Relaxed structures: amorphous SiO2/HfO2 with an oxide layer of 50% Be and 50% Yb

Each slab has the added oxide between SiO2 below and HfO2 above. Learned potentials melted, quenched and relaxed it. DFT then relaxed only its middle, for up to 12 steps.

A slab (Be4Hf24O106Si24Yb4), relaxed in r2SCAN:
162
Lattice="10.5 0 0 0 10.5 0 0 0 29" pbc="T T F"
O 4.485 0.013 5.106
O 4.401 7.62 5.169
O 4.502 2.638 5.652
O 2.312 8.982 5.746
Si 3.951 9.093 5.705
O 3.802 5.15 5.848
Si 5.057 1.201 6.103
O 6.688 1.162 6.268
Si 4.222 6.594 6.449
O 2.048 3.235 6.48
Si 3.596 3.694 6.497
O 0.42 6.954 6.883
Si 1.615 8.083 6.955
O 10.227 4.294 7.106
O 8.996 0.065 7.155
O 5.656 6.439 7.192
O 4.698 9.013 7.169
O 8.428 6.353 7.381
O 2.917 7.122 7.364
Si 7.608 0.792 7.584
O 4.47 0.941 7.62
Si 0.862 3.185 7.58
Si 9.959 5.845 7.622
O 0.477 1.61 7.763
O 0.916 9.347 7.756
Si 10.395 0.1 8.017
O 4.059 3.789 8.044
Si 6.963 6.134 8.084
Si 5.059 10.08 8.316
O 6.933 4.547 8.374
O 8.03 2.126 8.455
O 6.671 10.283 8.483
O 1.39 3.783 9.007
O 10.174 5.798 9.218
Si 7.293 3.298 9.314
O 6.753 6.903 9.476
O 10.087 10.476 9.589
O 5.826 2.66 9.744
Si 4.347 3.533 9.657
O 4.531 9.97 9.821
Si 0.788 4.901 9.977
O 8.759 8.276 10.068
O 3.325 2.495 10.435
O 1.995 5.861 10.353
O 3.513 7.833 10.385
O 0.902 8.279 10.43
Si 10.036 9.136 10.485
O 8.163 3.592 10.648
O 4.492 4.799 10.653
Si 7.396 7.708 10.739
Si 2.087 7.353 10.97
O 6.321 8.962 10.992
Yb 5.97 0.772 11.233
Si 4.662 8.67 11.187
O 0.152 4.234 11.258
Si 9.238 3.787 11.872
O 9.838 9.63 11.969
Si 3.45 2.38 12.078
O 7.544 6.923 12.098
O 4.074 9.831 12.217
O 7.682 0.834 12.28
O 4.973 2.086 12.405
Hf 3.962 5.678 12.446
O 4.979 7.459 12.362
O 2.27 7.055 12.548
O 9.67 2.42 12.699
O 2.503 1.264 12.79
O 2.914 3.788 12.755
O 8.862 4.761 13.078
Be 6.366 6.848 13.145
Si 2.943 10.296 13.319
Si 8.671 1.297 13.424
O 1.519 9.498 13.435
Si 10.392 9.458 13.442
O 5.587 5.368 13.537
O 10.1 8.002 14.068
O 9.637 0.182 14.177
O 2.938 5.562 14.446
Si 2.7 3.928 14.478
O 6.796 7.555 14.577
O 8.172 2.236 14.667
O 6.398 0.141 14.825
O 1.161 3.548 14.783
Hf 9.59 3.86 14.764
O 3.587 9.999 14.753
O 4.106 3.284 14.977
Yb 1.515 7.111 14.999
Hf 8.628 6.959 15.148
Hf 5.767 4.397 15.377
O 10.345 5.757 15.352
O 7.841 5.084 15.505
Yb 5.454 8.998 15.504
Be 2.832 10.189 16.179
Hf 7.125 1.148 16.308
O 1.727 0.782 16.546
O 2.047 8.76 16.481
O 6.686 3.119 16.641
O 9.246 8.175 16.601
O 9.646 3.542 16.737
O 4.875 5.322 16.828
O 8.897 0.801 16.993
O 1.799 6.235 17.064
O 4.15 0.253 17.159
O 2.595 3.585 17.157
O 6.704 9.447 17.163
Hf 0.701 4.58 17.404
Yb 0.188 10.089 17.43
Be 3.562 4.76 17.503
O 7.284 6.429 17.834
O 4.509 8.039 17.792
Hf 2.792 1.628 18.032
Hf 7.972 4.226 17.99
Hf 8.043 8.3 18.182
Hf 2.529 7.7 18.284
O 6.623 1.087 18.424
Be 8.323 1.026 18.555
O 9.703 5.348 18.665
Hf 5.49 6.256 18.822
Hf 5.366 10.026 18.77
O 3.528 5.502 18.907
O 8.78 2.537 19.045
O 0.834 8.63 18.96
O 8.968 10.052 19.034
O 6.368 4.31 19.137
O 1.155 1.07 19.207
O 1.126 3.745 19.173
O 3.861 2.771 19.41
O 3.622 0.209 19.618
O 6.438 8.427 19.568
O 8.929 7.62 19.918
O 3.268 7.845 20.159
Hf 10.39 2.482 20.277
Hf 2.691 4.21 20.472
Hf 5.386 2.459 20.705
Hf 10.087 6.015 20.697
Hf 10.006 9.381 20.727
O 5.938 6.287 20.775
O 6.163 0.412 20.857
O 1.619 5.782 21.002
Hf 2.522 0.691 21.237
O 9.712 4.116 21.283
Hf 7.385 7.734 21.318
O 9.671 0.948 21.379
O 1.77 2.619 21.409
O 4.404 4.243 21.511
O 1.237 9.746 21.54
O 7.192 2.823 21.575
O 0.15 7.657 21.788
Hf 2.241 7.815 21.792
O 8.327 9.414 21.936
O 8.448 6.156 22.024
O 4.238 1.434 22.061
Hf 7.96 1.072 22.495
Hf 5.046 5.956 22.534
O 3.358 9.548 22.492
Hf 5.278 9.999 22.474
O 5.844 8.027 22.644
Hf 8.084 4.199 22.709
O 3.292 6.688 23.036
O 6.43 4.958 23.508
O 8.683 2.543 23.614
O 6.518 0.38 23.665

A slab (Be4Hf24O106Si24Yb4), relaxed in r2SCAN:
162
Lattice="10.5 0 0 0 10.5 0 0 0 28" pbc="T T F"
O 0.985 2.749 5.077
O 1.237 5.369 5.203
O 4.037 5.784 5.274
O 2.299 7.861 5.428
O 2.121 0.061 5.45
O 10.129 0.573 5.451
O 9.185 4.072 5.659
Si 1.067 1.28 5.786
O 7.373 2.01 5.838
Si 0.334 4.105 5.774
O 6.572 4.59 5.762
Si 2.515 6.272 5.751
O 6.233 7.219 5.822
O 8.583 8.67 5.756
Si 5.492 5.781 6.088
Si 7.741 3.559 6.29
Si 1.964 9.177 6.325
O 6.373 9.893 6.295
Si 9.562 9.841 6.364
Si 7.108 8.425 6.455
Si 7.122 0.737 6.854
O 0.416 9.106 6.875
O 8.574 0.166 7.381
O 1.441 1.63 7.354
O 0.587 4.054 7.374
O 2.531 6.176 7.369
O 5.068 5.57 7.648
O 2.905 9.26 7.651
O 7.752 3.458 7.946
O 3.155 3.699 7.919
O 7.347 8.009 8.014
O 6.284 1.317 8.11
Si 1.657 3.068 8.091
Si 3.575 5.255 8.203
Si 6.98 2.481 9.013
Si 2.751 9.443 9.231
O 9.693 7.551 9.32
Si 8.139 8.043 9.42
O 2.343 0.434 9.631
O 1.265 2.796 9.634
O 1.62 8.396 9.708
O 5.866 3.358 9.779
O 3.343 5.572 9.804
O 10.257 0.569 10.04
O 4.153 9.118 9.973
O 7.946 1.729 10.081
O 8.08 9.526 10.097
Si 1.183 1.309 10.324
O 7.426 6.88 10.27
Si 0.381 7.665 10.412
Si 8.755 0.409 10.624
O 1.041 6.235 10.993
Si 2.676 6.105 11.192
Si 5.648 3.832 11.31
O 5.549 5.465 11.428
Si 4.303 8.73 11.546
Si 6.55 6.732 11.6
O 10.341 8.385 11.732
O 4.204 3.228 11.82
O 3.251 7.494 11.757
O 5.764 8.125 11.81
O 1.432 1.414 11.882
O 6.817 3.326 12.236
O 8.743 0.539 12.269
O 4.05 9.946 12.532
O 2.707 5.158 12.582
O 7.524 6.6 12.869
Be 0.517 8.577 13.025
Si 3.537 3.831 13.169
Yb 8.359 2.565 13.28
O 10.218 3.52 13.371
Be 9.214 10.334 13.719
Be 3.909 0.221 13.753
Yb 0.908 1.726 13.756
Yb 0.502 5.427 13.754
O 0.331 9.869 13.87
O 1.187 7.574 14.015
O 2.459 3.088 14.063
O 4.844 3.984 14.199
O 4.865 1.24 14.607
O 9.384 1.188 14.6
Hf 7.557 7.441 14.611
O 8.185 9.354 14.655
O 5.504 7.295 14.793
O 9.153 6.252 14.862
O 2.811 10.456 14.861
Si 5.512 2.737 15.001
O 7.11 2.571 15.106
Hf 1.373 8.973 15.396
O 0.842 5.307 15.857
Yb 8.318 0.513 16.233
Be 9.919 6.008 16.157
O 2.864 7.597 16.326
Hf 4.085 0.652 16.496
Hf 4.865 7.363 16.543
O 4.977 2.777 16.57
O 7.07 6.994 16.725
O 5.303 9.337 16.689
O 10.342 9.966 16.658
O 0 7.47 16.834
O 2.557 2.04 17.054
O 2.429 9.973 17.129
O 9.862 2.134 17.168
O 9.104 5.178 17.426
Hf 1.724 6.235 17.38
O 6.495 0.986 17.549
Hf 0.923 0.931 17.604
O 3.483 5.217 17.57
Si 7.747 6.036 17.861
O 6.63 4.889 18.089
Hf 6.26 2.954 18.217
O 8.151 9.622 18.196
Hf 2.839 3.542 18.412
Hf 9.933 8.639 18.371
O 1.111 4.653 18.534
O 4.311 0.207 18.619
Hf 9.861 3.545 18.555
Hf 6.143 9.76 18.592
O 4.594 8.097 18.888
O 8.298 7.115 18.976
O 1.318 7.54 18.994
Hf 2.872 9.363 19.002
O 0.868 10.001 19.044
O 1.057 2.289 19.093
O 8.101 2.674 19.058
O 4.544 2.76 19.138
O 2.829 0.584 20.639
O 6.338 0.587 20.637
O 9.839 0.587 20.633
O 2.827 5.836 20.641
O 6.336 5.84 20.637
O 9.834 5.84 20.644
O 2.832 3.108 20.839
O 6.334 3.112 20.829
O 9.833 3.114 20.831
O 2.842 8.361 20.836
O 6.341 8.364 20.828
O 9.844 8.362 20.836
Hf 1.081 1.994 21.122
Hf 4.584 1.996 21.125
Hf 8.086 1.996 21.118
Hf 1.091 7.244 21.13
Hf 4.591 7.247 21.123
Hf 8.09 7.247 21.124
Hf 2.833 4.579 22.224
Hf 6.336 4.581 22.218
Hf 9.833 4.58 22.224
Hf 2.842 9.829 22.225
Hf 6.343 9.829 22.22
Hf 9.844 9.832 22.22
O 1.085 0.618 22.594
O 4.587 0.62 22.593
O 8.095 0.62 22.588
O 4.587 3.431 22.649
O 8.082 3.43 22.647
O 1.085 5.869 22.601
O 4.583 5.871 22.591
O 8.082 5.872 22.596
O 8.09 8.68 22.649
O 1.079 3.427 22.651
O 1.095 8.677 22.657
O 4.597 8.679 22.651

A slab (Be4Hf24O106Si24Yb4), relaxed in r2SCAN:
162
Lattice="10.5 0 0 0 10.5 0 0 0 28" pbc="T T F"
O 5.09 1.649 5.115
O 2.459 2.173 5.131
O 3.092 10.142 5.098
O 7.808 2.2 5.38
O 2.63 7.328 5.405
Si 3.602 1.123 5.601
O 6.095 4.151 5.642
O 10.441 2.784 5.695
Si 6.279 2.517 5.832
O 2.141 4.635 5.789
O 9.418 0.23 5.859
O 0.182 6.115 5.851
Si 3.26 8.761 5.948
Si 1.507 3.139 6.028
Si 9.194 1.832 6.157
Si 1.749 6.162 6.181
O 4.846 8.746 6.172
O 8.343 5.433 6.288
O 9.32 8.074 6.415
Si 6.777 5.261 6.632
O 6.265 6.781 6.588
O 7.219 9.412 6.71
Si 9.443 6.507 6.787
Si 8.832 9.543 6.811
Si 6.088 8.315 7.078
O 3.617 1.126 7.232
O 6.202 2.205 7.431
O 2.619 8.9 7.426
O 1.699 2.822 7.623
O 8.988 1.961 7.782
O 1.749 6.509 7.788
O 6.53 4.688 8.132
Si 3.077 2.262 8.259
O 9.324 9.931 8.31
O 4.138 3.494 8.359
O 9.465 6.393 8.418
Si 5.746 3.326 8.509
Si 2.61 7.685 8.501
O 5.972 8.357 8.711
O 3.969 6.852 8.814
Si 9.272 0.907 9.003
Si 5.467 7.161 9.616
O 2.691 1.724 9.703
O 0.122 1.246 9.794
Si 8.649 6.044 9.887
O 6.947 6.476 9.932
O 2.295 8.414 9.907
O 8.08 0.912 10.075
O 5.835 2.917 10.092
O 8.681 4.51 10.463
Si 1.34 1.915 10.602
O 9.755 6.668 10.931
O 1.069 3.468 10.956
O 4.777 7.714 11.043
Si 3.085 8.024 11.266
O 6.369 9.809 11.3
Si 7.483 0.419 11.489
Si 5.363 2.421 11.598
O 4.273 1.266 11.755
Hf 0.226 5.082 11.754
O 2.367 6.728 11.829
O 1.683 0.998 11.91
Be 5.756 8.675 12.003
O 6.82 1.812 12.115
O 3.257 9.321 12.223
Yb 7.606 4.056 12.376
Si 3.083 0.435 12.507
O 5.159 3.711 12.542
O 8.631 10.494 12.531
O 7.381 6.066 12.616
O 9.551 4.245 13.067
Be 2.675 5.942 13.118
O 6.105 8.222 13.418
O 1.374 5.212 13.468
Si 7.419 7.228 13.684
O 8.782 8.14 13.731
O 4.042 6.019 13.78
Si 8.901 9.762 13.956
O 3.207 0.642 14.088
O 10.387 10.339 14.377
Be 2.787 1.985 14.645
O 1.262 2.278 14.642
O 6.846 3.604 14.635
Hf 4.992 4.417 14.619
Yb 0.138 4.199 14.92
O 7.001 6.564 15.125
O 7.904 10.172 15.143
Si 0.136 1.225 15.192
O 3.667 3.106 15.249
Yb 4.923 7.508 15.196
O 9.368 2.239 15.293
O 4.554 5.662 16.237
Hf 7.737 2.965 16.397
O 9.033 4.765 16.411
O 0.676 0.799 16.673
O 1.112 4.908 16.71
O 3.566 8.107 16.712
Be 3.409 2.871 16.838
O 6.156 8.297 16.84
O 8.741 8.059 16.941
O 6.71 1.239 17.011
Hf 7.714 6.288 17.134
O 1.127 7.977 17.051
Hf 7.561 9.765 17.07
O 3.602 1.393 17.209
O 6.638 4.464 17.164
Yb 2.385 9.907 17.24
Hf 2.447 6.33 17.351
O 3.41 4.011 17.811
O 9.074 2.747 18.031
Hf 10.344 4.563 18.305
O 9.095 10.097 18.31
Hf 5.174 1.058 18.447
Hf 10.198 8.125 18.386
Hf 10.325 1.225 18.518
Hf 5.084 4.745 18.455
Hf 4.935 8.167 18.481
O 9.158 6.235 18.563
O 3.903 9.852 18.683
O 3.834 6.475 18.77
O 6.404 6.484 18.805
O 0.963 2.89 18.931
O 1.136 6.266 18.92
O 1.052 9.92 18.92
O 6.392 9.862 18.88
O 5.853 2.873 18.993
O 10.392 1.139 20.55
O 5.141 1.134 20.562
O 5.137 4.629 20.564
O 10.387 4.635 20.55
O 5.138 8.125 20.563
O 10.389 8.136 20.552
O 2.421 1.134 20.746
O 2.417 4.638 20.748
O 2.419 8.136 20.748
O 7.67 1.132 20.755
O 7.664 4.629 20.763
O 7.667 8.131 20.759
Hf 1.304 2.885 21.029
Hf 1.303 6.386 21.032
Hf 6.553 6.38 21.05
Hf 1.304 9.886 21.032
Hf 6.556 9.881 21.046
Hf 6.553 2.879 21.05
Hf 3.887 1.132 22.142
Hf 9.145 1.133 22.141
Hf 3.886 4.633 22.144
Hf 9.145 4.63 22.142
Hf 3.886 8.132 22.144
Hf 9.143 8.132 22.142
O 5.183 2.879 22.522
O 10.44 2.885 22.507
O 5.184 6.378 22.523
O 10.439 6.383 22.508
O 5.182 9.882 22.513
O 10.438 9.888 22.507
O 2.74 2.885 22.559
O 7.997 2.879 22.575
O 2.74 6.386 22.563
O 7.998 6.383 22.572
O 2.74 9.884 22.566
O 7.997 9.884 22.572

A slab (Be4Hf24O106Si24Yb4), relaxed in r2SCAN:
162
Lattice="10.5 0 0 0 10.5 0 0 0 28" pbc="T T F"
O 4.387 8.602 5.064
O 2.157 7.042 5.204
O 7.006 9.18 5.229
O 1.742 9.541 5.282
O 4.971 0.527 5.474
O 9.665 8.575 5.492
Si 2.89 8.423 5.639
Si 5.517 9.542 5.781
O 5.868 2.868 5.919
O 2.182 4.626 5.944
O 10.315 5.756 5.884
O 10.125 0.453 6.012
O 7.888 6.806 5.988
O 8.047 4.34 6.088
Si 8.16 8.385 6.063
Si 0.329 9.527 6.102
O 3.144 2.26 6.227
Si 1.388 6 6.181
Si 4.702 1.822 6.385
O 0.4 2.81 6.402
Si 8.85 5.644 6.552
Si 1.938 3.24 6.707
Si 7.188 3.207 6.81
Si 9.874 1.693 6.983
O 8.286 2.009 6.966
O 3.113 8.473 7.256
O 5.635 9.435 7.394
O 0.643 9.047 7.639
O 1.496 6.551 7.713
O 8.072 8.752 7.657
O 4.987 1.571 7.978
O 8.966 5.626 8.176
Si 1.843 8.073 8.181
O 1.97 3.516 8.291
O 6.578 3.609 8.28
O 10.328 1.296 8.468
Si 6.776 9.222 8.521
O 7.271 0.225 8.896
Si 5.427 2.673 9.108
Si 8.37 5.714 9.672
O 2.39 8.24 9.714
O 6.172 8.42 9.725
O 4.035 3.194 9.785
Si 2.386 3.376 9.843
O 6.742 5.891 9.786
Si 10.454 1.412 10.067
Si 7.527 1.066 10.231
O 8.978 7.119 10.311
O 8.911 1.937 10.384
O 6.268 2.068 10.365
O 1.358 2.166 10.39
Si 6.032 7.094 10.616
O 8.77 4.543 10.737
O 2.054 4.609 10.799
O 4.456 6.831 10.844
O 10.425 0.048 11.004
Si 3.262 7.934 11.088
O 7.686 10.334 11.289
O 4.092 9.174 11.802
Si 8.574 7.375 11.873
O 6.943 7.386 11.961
Si 9.136 10.28 12.011
O 2.116 7.387 12.115
Si 8.738 4.418 12.405
Yb 1.221 5.406 12.449
O 9.403 8.677 12.426
O 9.122 6.082 12.681
O 5.097 1.016 12.851
O 7.423 3.683 12.994
O 10.167 3.884 12.997
O 8.976 0.769 13.217
Si 4.539 10.012 13.198
Yb 1.282 8.908 13.507
Hf 6.001 2.423 13.906
O 3.091 9.999 13.954
O 0.579 0.151 14.328
O 4.407 3.635 14.269
O 1.99 4.962 14.339
O 5.638 9.431 14.286
O 7.084 1.168 14.983
Si 3.011 3.895 15.048
Hf 9.25 0.409 15.142
O 1.913 2.67 15.146
Hf 10.49 3.854 15.19
O 9.219 5.411 15.154
O 1.158 7.813 15.165
O 8.451 8.951 15.236
Be 6.839 8.76 15.252
Be 5.873 0.253 15.496
Yb 2.243 0.605 15.618
O 4.673 1.317 15.672
O 9.553 2.277 15.767
O 6.637 7.271 15.801
Hf 8.626 6.99 16.084
O 3.44 4.111 16.658
O 6.309 9.703 16.654
O 0.281 10.043 16.716
O 6.399 3.579 16.91
O 3.186 9.404 16.88
O 0.37 4.442 17.019
O 3.153 6.75 16.951
Yb 4.975 7.81 17.05
Hf 1.548 7.951 17.089
Hf 4.759 2.582 17.277
O 10.157 7.289 17.403
O 2.692 1.566 17.74
O 8.189 6.009 17.861
O 8.33 1.056 18.066
Be 9.164 2.398 18.193
Be 1.493 2.511 18.24
O 0.131 1.818 18.346
Hf 6.724 4.796 18.439
Hf 3.225 5.302 18.441
O 5.212 6.143 18.357
O 5.198 1.046 18.511
Hf 10.249 5.494 18.497
Hf 6.84 10.302 18.506
Hf 10.139 10.376 18.524
Hf 3.445 10.376 18.597
O 1.54 6.429 18.772
O 8.636 3.697 18.945
O 1.536 9.348 18.947
O 4.859 3.74 19.015
O 1.767 3.79 19.035
O 5.043 9.026 18.96
O 8.5 9.162 18.988
O 3.292 5.024 20.637
O 6.794 5.02 20.636
O 10.292 5.023 20.635
O 3.299 10.269 20.632
O 6.794 10.272 20.634
O 10.3 10.274 20.631
O 3.296 2.495 20.822
O 6.791 2.495 20.827
O 10.293 2.498 20.829
O 3.293 7.744 20.833
O 6.798 7.742 20.824
O 10.29 7.746 20.83
Hf 1.544 3.613 21.115
Hf 5.042 3.615 21.117
Hf 8.542 3.613 21.117
Hf 1.543 8.86 21.115
Hf 5.046 8.861 21.116
Hf 8.543 8.863 21.115
Hf 3.296 1.025 22.214
Hf 6.792 1.027 22.218
Hf 10.295 1.025 22.215
Hf 3.29 6.274 22.222
Hf 6.794 6.276 22.219
Hf 10.289 6.275 22.221
O 1.547 2.171 22.639
O 5.041 2.176 22.645
O 8.541 2.175 22.644
O 1.541 4.979 22.591
O 5.04 4.982 22.592
O 8.541 4.983 22.591
O 1.537 7.421 22.645
O 5.046 7.424 22.643
O 1.548 10.229 22.586
O 5.047 10.232 22.588
O 8.547 10.236 22.583
O 8.539 7.427 22.65

A slab (Be4Hf24O106Si24Yb4), relaxed in r2SCAN:
162
Lattice="10.5 0 0 0 10.5 0 0 0 28" pbc="T T F"
O 1.002 2.716 5.107
O 2.278 7.878 5.129
O 2.104 0.169 5.17
O 9.487 4.816 5.224
O 1.642 5.239 5.236
O 3.65 2.209 5.372
O 10.461 9.365 5.432
Si 0.465 4.179 5.649
Si 2.14 1.703 5.722
Si 1.547 9.244 5.711
O 4.192 6.049 5.814
Si 2.596 6.413 5.834
O 9.032 7.354 5.815
O 7.857 9.764 5.778
O 6.905 5.936 5.872
O 5.622 3.816 5.971
O 6.033 1.217 6.144
Si 8.516 5.862 6.085
Si 9.152 8.893 6.243
Si 4.952 2.414 6.32
Si 5.515 5.344 6.487
Si 6.982 0.121 6.846
O 0.287 3.91 7.239
O 1.738 9.137 7.314
O 2.01 1.713 7.358
O 2.138 6.531 7.389
O 8.753 5.523 7.649
O 6.092 9.52 7.676
O 8.085 0.843 7.83
O 4.447 2.524 7.87
O 9.304 9.105 7.878
O 5.449 5.414 8.123
O 3.814 0.083 8.238
Si 2.284 7.912 8.211
Si 9.769 4.477 8.339
Si 3.244 1.565 8.4
O 3.886 8.082 8.46
Si 4.805 9.402 8.647
Si 8.958 10.417 8.89
O 8.857 3.497 9.261
O 0.223 5.362 9.376
O 10.247 0.524 9.602
O 1.55 7.717 9.602
Si 5.176 5.144 9.696
O 3.075 1.585 10.018
O 3.67 4.598 10.025
O 6.304 4.053 10.118
O 5.26 9.294 10.139
O 7.844 10.093 10.127
Si 0.77 6.513 10.354
Si 7.875 3.897 10.528
O 5.399 6.569 10.512
Si 6.449 10.043 10.957
Be 4.009 0.806 11.111
Yb 1.005 1.203 11.151
O 8.359 5.237 11.227
O 1.506 3.254 11.299
Si 2.696 4.317 11.341
O 10.276 7.302 11.289
O 5.568 0.788 11.47
O 1.898 5.869 11.47
O 7.977 2.675 11.616
Yb 8.392 7.131 11.921
Si 5.505 7.406 11.906
O 6.68 8.678 11.93
O 2.886 10.441 11.868
O 4.103 8.023 12.396
O 3.663 4.156 12.596
Be 1.895 6.761 12.82
O 10.329 0.61 12.862
O 6.346 6.437 12.866
Si 3.025 9.181 12.9
O 1.688 8.287 13.102
Si 7.553 2.644 13.174
O 6.196 3.442 13.528
Be 4.844 4.221 13.491
O 7.822 1.114 13.713
O 8.887 7.02 13.965
Si 9.297 0.439 14.06
O 8.576 3.601 14.108
O 1.853 6.075 14.193
O 3.569 9.763 14.319
Yb 7.144 5.445 14.555
O 4.815 5.255 14.698
Be 8.19 8.151 14.789
O 9.128 9.445 14.767
Yb 0.282 7.292 15.124
O 9.845 1.227 15.431
O 6.976 7.524 15.474
Hf 9.824 3.317 15.636
Hf 3.156 5.694 15.624
O 1.3 3.469 15.697
O 9.868 5.368 15.837
Hf 3.642 9.661 16.235
O 3.993 7.463 16.409
O 1.61 9.121 16.41
O 6.695 5.248 16.707
O 5.689 9.548 16.671
O 1.518 6.433 16.854
O 3.679 1.09 16.975
O 9.741 8.049 17.012
Hf 10.323 10.208 16.973
O 3.571 4.339 17.07
Hf 5.939 7.12 17.061
Hf 2.171 2.668 17.293
O 8.969 3.607 17.459
O 0.925 1.187 17.575
O 8.322 10.406 17.629
Hf 10.488 5.284 17.784
Si 6.834 9.81 17.805
O 7.185 8.239 18.208
Hf 2.049 7.876 18.34
Hf 7.361 4.48 18.433
O 1.039 3.808 18.516
O 3.311 9.503 18.479
O 8.746 6.002 18.697
O 3.271 6.448 18.921
Hf 9.192 7.966 18.895
O 0.33 9.381 18.918
Hf 4.03 0.799 18.952
O 3.372 2.685 19.05
Hf 4.029 4.663 18.997
O 5.853 5.948 18.964
O 5.923 10.396 19.04
O 5.974 3.185 19.08
O 0.536 6.722 19.164
O 2.26 1.126 20.727
O 7.507 1.122 20.715
O 2.263 4.624 20.733
O 7.51 4.629 20.717
O 2.26 8.119 20.727
O 7.508 8.121 20.721
O 4.98 1.115 20.915
O 10.235 1.125 20.916
O 4.985 4.618 20.924
O 10.236 4.621 20.921
O 4.984 8.115 20.921
O 10.235 8.123 20.915
Hf 0.853 2.873 21.215
Hf 6.096 2.867 21.199
Hf 0.854 6.372 21.212
Hf 6.102 6.368 21.209
Hf 0.851 9.872 21.206
Hf 6.097 9.867 21.204
Hf 3.516 1.114 22.312
Hf 8.763 1.121 22.3
Hf 3.519 4.615 22.317
Hf 8.763 4.621 22.304
Hf 3.516 8.113 22.312
Hf 8.766 8.122 22.303
O 2.224 2.866 22.69
O 4.667 2.861 22.734
O 7.471 2.874 22.666
O 9.911 2.87 22.736
O 2.224 6.374 22.689
O 4.667 6.363 22.739
O 7.473 6.373 22.683
O 9.913 6.374 22.73
O 2.224 9.871 22.678
O 4.667 9.864 22.737
O 7.472 9.877 22.673
O 9.913 9.872 22.729

A slab (Be4Hf24O106Si24Yb4), relaxed in r2SCAN:
162
Lattice="10.5 0 0 0 10.5 0 0 0 28" pbc="T T F"
O 3.56 4.599 5.069
O 1.228 3.155 5.271
O 6.222 5.467 5.323
O 5.62 2.829 5.395
O 1.014 5.761 5.421
O 0.452 0.403 5.666
Si 5.069 4.354 5.715
Si 2.032 4.522 5.72
O 8.871 6.285 5.736
O 6.392 0.08 5.78
O 6.923 8.059 5.844
O 0.21 8.219 5.926
Si 7.275 6.494 6.078
Si 0.953 1.858 6.232
Si 10.4 6.647 6.223
Si 6.131 1.59 6.347
Si 10.399 9.663 6.599
Si 7.186 9.444 6.659
O 2.431 1.623 6.842
O 8.786 9.761 6.769
O 7.603 1.926 6.906
O 10.278 2.245 7.287
O 4.848 4.446 7.322
O 2.263 4.556 7.332
O 5.017 1.381 7.5
O 8.531 4.134 7.662
O 7.056 6.276 7.669
Si 8.781 2.547 7.794
O 0.083 6.417 7.833
Si 3.51 1.493 8.034
O 0.661 9.747 8.044
O 6.623 9.384 8.194
Si 3.548 4.322 8.291
Si 7.683 5.137 8.6
O 3.064 0.186 8.843
O 3.448 2.837 8.939
Si 1.793 9.707 9.217
O 8.759 2.073 9.307
O 3.557 5.596 9.288
Si 10.278 6.394 9.419
O 2.296 8.147 9.36
O 6.578 4.408 9.516
O 8.858 5.624 9.658
Si 6.413 9.355 9.819
Si 2.571 6.662 10.022
O 1.138 5.866 10.146
O 5.135 8.389 10.138
O 10.036 7.804 10.18
O 6.248 0.287 10.495
O 0.984 10.31 10.51
O 7.726 8.734 10.613
Si 9.127 2.357 10.825
O 0.054 3.042 11.106
Si 6.506 4.026 11.084
O 5.345 2.995 11.409
Si 9.021 8.206 11.372
O 9.14 0.895 11.537
O 7.795 3.028 11.464
O 3.285 6.952 11.455
Si 4.32 8.278 11.566
Si 0.085 0.118 11.808
O 3.459 9.572 11.933
O 6.612 5.361 11.974
O 2.63 3.152 12.114
Yb 6.518 1.251 12.26
Si 1.09 2.806 12.385
O 9.92 9.221 12.37
Be 4.139 2.724 12.454
O 8.653 7.099 12.503
O 5.409 7.989 12.702
O 0.867 1.188 12.77
O 4.557 1.242 13.036
Si 7.699 5.831 13.091
Be 3.883 10.337 13.186
O 8.691 4.64 13.407
O 0.715 3.878 13.546
O 4.544 3.669 13.743
Yb 2.859 4.889 13.809
Be 10.04 4.796 14.056
O 7.092 6.564 14.398
O 4.091 9.589 14.535
O 6.855 1.344 14.554
Hf 5.357 7.807 14.665
O 3.962 6.358 14.82
Yb 8.871 7.959 14.888
Hf 5.099 2.273 15.056
O 10.282 5.943 15.055
O 7.035 9.07 15.056
O 3.289 1.5 15.443
O 2.47 4.096 15.703
Be 2.271 2.585 15.8
O 9.322 9.867 15.965
Hf 7.355 0.17 16.231
O 4.744 8.419 16.526
Hf 3.671 10.182 16.462
O 5.256 3.505 16.584
O 5.424 0.858 16.808
O 1.28 1.985 16.794
O 1.732 9.712 16.812
Yb 3.67 5.525 16.914
O 8.998 7.325 16.857
O 8.746 1.627 16.955
Hf 10.39 5.823 17.09
O 1.733 6.745 17.068
Hf 0.051 0.427 17.202
O 5.77 6.2 17.171
O 8.405 4.843 17.307
Si 7.004 5.455 17.922
O 7.101 9.281 17.965
O 0.154 4.117 18.17
Hf 5.186 2.588 18.39
O 3.422 4.03 18.413
Hf 5.281 8.06 18.391
Hf 1.875 8.242 18.407
Hf 1.795 2.943 18.537
Hf 8.641 2.961 18.451
Hf 8.811 8.332 18.539
O 3.657 9.342 18.459
O 10.473 9.442 18.585
O 6.685 4.123 18.785
O 3.451 1.566 18.883
O 10.434 1.632 18.947
O 7.014 1.683 18.931
O 3.609 6.867 18.866
O 10.432 6.882 18.93
O 7.233 6.769 18.955
O 1.751 2.761 20.562
O 5.254 2.764 20.559
O 8.745 2.767 20.563
O 1.767 8.01 20.555
O 5.261 8.013 20.555
O 8.753 8.015 20.562
O 5.26 0.238 20.75
O 1.756 0.235 20.751
O 8.758 0.237 20.753
O 1.759 5.483 20.755
O 5.259 5.485 20.757
O 8.759 5.489 20.765
Hf 0.007 1.351 21.044
Hf 3.508 1.352 21.04
Hf 7.008 1.356 21.042
Hf 0.012 6.598 21.045
Hf 3.511 6.601 21.041
Hf 7.008 6.604 21.047
Hf 1.757 4.014 22.147
Hf 5.256 4.015 22.147
Hf 1.762 9.263 22.14
Hf 5.26 9.266 22.139
Hf 8.759 9.267 22.145
Hf 8.755 4.016 22.152
O 0.001 2.719 22.518
O 3.506 2.721 22.514
O 7 2.723 22.52
O 0.016 7.969 22.512
O 3.515 7.972 22.513
O 7.005 7.974 22.519
O 0.011 5.161 22.577
O 3.505 5.164 22.573
O 7.006 5.166 22.577
O 0.009 10.41 22.57
O 3.509 10.414 22.565
O 7.011 10.416 22.567
